Relaxed surfaces of PdNi3 (C2/m)

Miller indices refer to the conventional cell with roughly a = 4.4 Å, b = 7.6 Å, c = 8.5 Å, beta = 100.3°. A slab's termination, or an adsorbate's site, needn't be the most stable one. Unless it was free, the lattice is the bulk crystal's, which may come from another functional.

A (001) slab (18 Ni and 6 Pd atoms, net moment 16.6 μB), relaxed in r2SCAN with the first 12 atoms held:
24
Lattice="4.3969 0 0 -2.1985 3.8546 0 0 0 28.8357" pbc="T T F"
Pd 4.379 0 5.835
Ni 2.13 1.327 5.986
Ni -0.068 2.528 5.986
Pd 2.851 0 8.046
Ni 0.659 1.293 8.037
Ni 2.857 2.561 8.037
Ni 1.373 0 10.064
Ni 3.571 1.34 10.064
Ni 1.373 2.514 10.064
Pd 4.304 0 12.097
Ni 2.082 1.305 12.098
Ni -0.116 2.55 12.098
Pd 2.745 0 14.237
Ni 0.547 1.328 14.227
Ni 2.746 2.526 14.227
Pd 1.176 0 16.372
Ni 3.408 1.311 16.372
Ni 1.209 2.544 16.372
Ni 4.099 0 18.406
Ni 1.931 1.324 18.402
Ni -0.268 2.531 18.402
Ni 0.447 1.289 20.368
Ni 2.645 2.565 20.368
Pd 2.641 0 20.5

A (001) slab with O added as an adsorbate (54 Ni, 1 O and 18 Pd atoms, net moment 50.4 μB), relaxed in r2SCAN with the first 36 atoms held:
73
Lattice="-6.5954 3.8546 0 -6.5954 -3.8546 0 0 0 28.8357" pbc="T T F"
Pd -10.543 0 5.834
Pd -6.146 0 5.834
Pd -1.749 0 5.834
Ni -6.143 -2.565 5.964
Ni -8.341 -1.289 5.964
Ni -3.944 -1.289 5.964
Ni -8.341 1.289 5.964
Ni -3.944 1.289 5.964
Ni -6.143 2.565 5.964
Ni -4.659 -2.529 7.929
Ni -6.858 -1.325 7.929
Ni -2.461 -1.325 7.929
Ni -9.085 0 7.926
Ni -4.688 0 7.926
Ni -0.291 0 7.926
Ni -6.858 1.325 7.929
Ni -2.461 1.325 7.929
Ni -4.659 2.529 7.929
Ni -7.583 -2.55 9.96
Ni -9.782 -1.305 9.96
Ni -5.385 -1.305 9.96
Pd -12.003 0 9.958
Pd -7.606 0 9.958
Pd -3.209 0 9.958
Ni -9.782 1.305 9.96
Ni -5.385 1.305 9.96
Ni -7.583 2.55 9.96
Ni -6.048 -2.526 12.098
Ni -8.247 -1.329 12.098
Ni -3.85 -1.329 12.098
Pd -10.445 0 12.098
Pd -6.048 0 12.098
Pd -1.651 0 12.098
Ni -8.247 1.329 12.098
Ni -3.85 1.329 12.098
Ni -6.048 2.526 12.098
Ni -4.509 -2.551 14.233
Ni -6.708 -1.308 14.229
Ni -2.308 -1.307 14.235
Pd -8.881 -0.001 14.238
Pd -4.483 -0.003 14.238
Pd -0.088 0 14.235
Ni -6.708 1.305 14.236
Ni -2.308 1.305 14.227
Ni -4.508 2.549 14.228
Ni -7.409 -2.511 16.257
Ni -9.612 -1.359 16.263
Ni -5.208 -1.353 16.261
Ni -11.804 -0.005 16.27
Ni -7.401 0 16.266
Ni -3.004 0.003 16.271
Ni -9.604 1.356 16.268
Ni -5.215 1.353 16.251
Ni -7.407 2.505 16.283
Ni -5.925 -2.567 18.294
Ni -8.12 -1.303 18.273
Ni -3.715 -1.298 18.286
Pd -10.313 -0.01 18.275
Pd -5.919 -0.018 18.285
Pd -1.52 0.01 18.3
Ni -8.111 1.278 18.298
Ni -3.722 1.283 18.3
Ni -5.919 2.565 18.305
Ni -4.407 -2.54 20.335
Ni -6.629 1.306 20.335
Ni -8.843 2.502 20.337
Ni -4.432 2.505 20.324
Ni -6.618 -1.283 20.391
Ni -2.267 1.32 20.415
Pd -8.815 0.028 20.507
Pd -4.386 -0.021 20.482
Pd -6.561 3.791 20.568
O -7.505 -2.301 21.564

A (001) slab with O added as an adsorbate (54 Ni, 1 O and 18 Pd atoms, net moment 50.5 μB), relaxed in r2SCAN with the first 36 atoms held:
73
Lattice="-6.5954 3.8546 0 -6.5954 -3.8546 0 0 0 28.8357" pbc="T T F"
Pd -10.543 0 5.834
Pd -6.146 0 5.834
Pd -1.749 0 5.834
Ni -6.143 -2.565 5.964
Ni -8.341 -1.289 5.964
Ni -3.944 -1.289 5.964
Ni -8.341 1.289 5.964
Ni -3.944 1.289 5.964
Ni -6.143 2.565 5.964
Ni -4.659 -2.529 7.929
Ni -6.858 -1.325 7.929
Ni -2.461 -1.325 7.929
Ni -9.085 0 7.926
Ni -4.688 0 7.926
Ni -0.291 0 7.926
Ni -6.858 1.325 7.929
Ni -2.461 1.325 7.929
Ni -4.659 2.529 7.929
Ni -7.583 -2.55 9.96
Ni -9.782 -1.305 9.96
Ni -5.385 -1.305 9.96
Pd -12.003 0 9.958
Pd -7.606 0 9.958
Pd -3.209 0 9.958
Ni -9.782 1.305 9.96
Ni -5.385 1.305 9.96
Ni -7.583 2.55 9.96
Ni -6.048 -2.526 12.098
Ni -8.247 -1.329 12.098
Ni -3.85 -1.329 12.098
Pd -10.445 0 12.098
Pd -6.048 0 12.098
Pd -1.651 0 12.098
Ni -8.247 1.329 12.098
Ni -3.85 1.329 12.098
Ni -6.048 2.526 12.098
Ni -4.522 -2.546 14.227
Ni -6.719 -1.303 14.227
Ni -2.326 -1.306 14.23
Pd -8.892 -0.001 14.242
Pd -4.497 0.002 14.24
Pd -0.1 0.003 14.241
Ni -6.72 1.306 14.234
Ni -2.325 1.308 14.231
Ni -4.522 2.551 14.234
Ni -7.434 -2.499 16.26
Ni -9.628 -1.349 16.278
Ni -5.236 -1.344 16.269
Ni -11.821 0.002 16.267
Ni -7.418 0 16.278
Ni -3.028 0.003 16.27
Ni -9.629 1.343 16.257
Ni -5.228 1.346 16.272
Ni -7.43 2.505 16.261
Ni -5.948 -2.57 18.294
Ni -8.147 -1.279 18.294
Ni -3.747 -1.301 18.272
Pd -10.351 0.008 18.292
Pd -5.93 -0.002 18.306
Pd -1.548 -0.009 18.285
Ni -8.153 1.293 18.3
Ni -3.748 1.279 18.314
Ni -5.947 2.562 18.287
Ni -8.874 -2.517 20.33
Ni -6.7 -1.341 20.33
Ni -6.654 1.317 20.348
Ni -4.476 2.507 20.339
Ni -4.51 -2.563 20.406
Ni -2.227 -1.285 20.394
Pd -8.807 -0.025 20.523
Pd -0.028 -0.013 20.494
Pd -4.457 0.021 20.617
O -3.466 -1.736 21.585

A (001) slab with O added as an adsorbate (54 Ni, 1 O and 18 Pd atoms, net moment 50.3 μB), relaxed in r2SCAN with the first 36 atoms held:
73
Lattice="-6.5954 3.8546 0 -6.5954 -3.8546 0 0 0 28.8357" pbc="T T F"
Pd -10.543 0 5.834
Pd -6.146 0 5.834
Pd -1.749 0 5.834
Ni -6.143 -2.565 5.964
Ni -8.341 -1.289 5.964
Ni -3.944 -1.289 5.964
Ni -8.341 1.289 5.964
Ni -3.944 1.289 5.964
Ni -6.143 2.565 5.964
Ni -4.659 -2.529 7.929
Ni -6.858 -1.325 7.929
Ni -2.461 -1.325 7.929
Ni -9.085 0 7.926
Ni -4.688 0 7.926
Ni -0.291 0 7.926
Ni -6.858 1.325 7.929
Ni -2.461 1.325 7.929
Ni -4.659 2.529 7.929
Ni -7.583 -2.55 9.96
Ni -9.782 -1.305 9.96
Ni -5.385 -1.305 9.96
Pd -12.003 0 9.958
Pd -7.606 0 9.958
Pd -3.209 0 9.958
Ni -9.782 1.305 9.96
Ni -5.385 1.305 9.96
Ni -7.583 2.55 9.96
Ni -6.048 -2.526 12.098
Ni -8.247 -1.329 12.098
Ni -3.85 -1.329 12.098
Pd -10.445 0 12.098
Pd -6.048 0 12.098
Pd -1.651 0 12.098
Ni -8.247 1.329 12.098
Ni -3.85 1.329 12.098
Ni -6.048 2.526 12.098
Ni -4.516 -2.548 14.233
Ni -6.713 -1.307 14.236
Ni -2.319 -1.304 14.227
Pd -8.886 0 14.236
Pd -4.492 0 14.241
Pd -0.095 0 14.239
Ni -6.713 1.307 14.236
Ni -2.319 1.304 14.227
Ni -4.516 2.548 14.233
Ni -7.422 -2.509 16.278
Ni -9.614 -1.349 16.26
Ni -5.221 -1.35 16.277
Ni -11.819 0 16.267
Ni -7.406 0 16.256
Ni -3.016 0 16.263
Ni -9.614 1.349 16.26
Ni -5.221 1.35 16.277
Ni -7.422 2.509 16.278
Ni -5.941 -2.563 18.303
Ni -8.138 -1.286 18.304
Ni -3.724 -1.291 18.302
Pd -10.331 0 18.267
Pd -5.92 0 18.294
Pd -1.553 0 18.293
Ni -8.138 1.286 18.304
Ni -3.724 1.291 18.302
Ni -5.941 2.563 18.303
Ni -4.49 -2.555 20.332
Ni -6.673 -1.323 20.337
Ni -6.673 1.323 20.337
Ni -4.49 2.555 20.332
Ni -8.85 -2.508 20.431
Ni -8.85 2.508 20.431
Pd -13.187 0 20.513
Pd -8.825 0 20.483
Pd -4.495 0 20.576
O -2.624 0 21.554
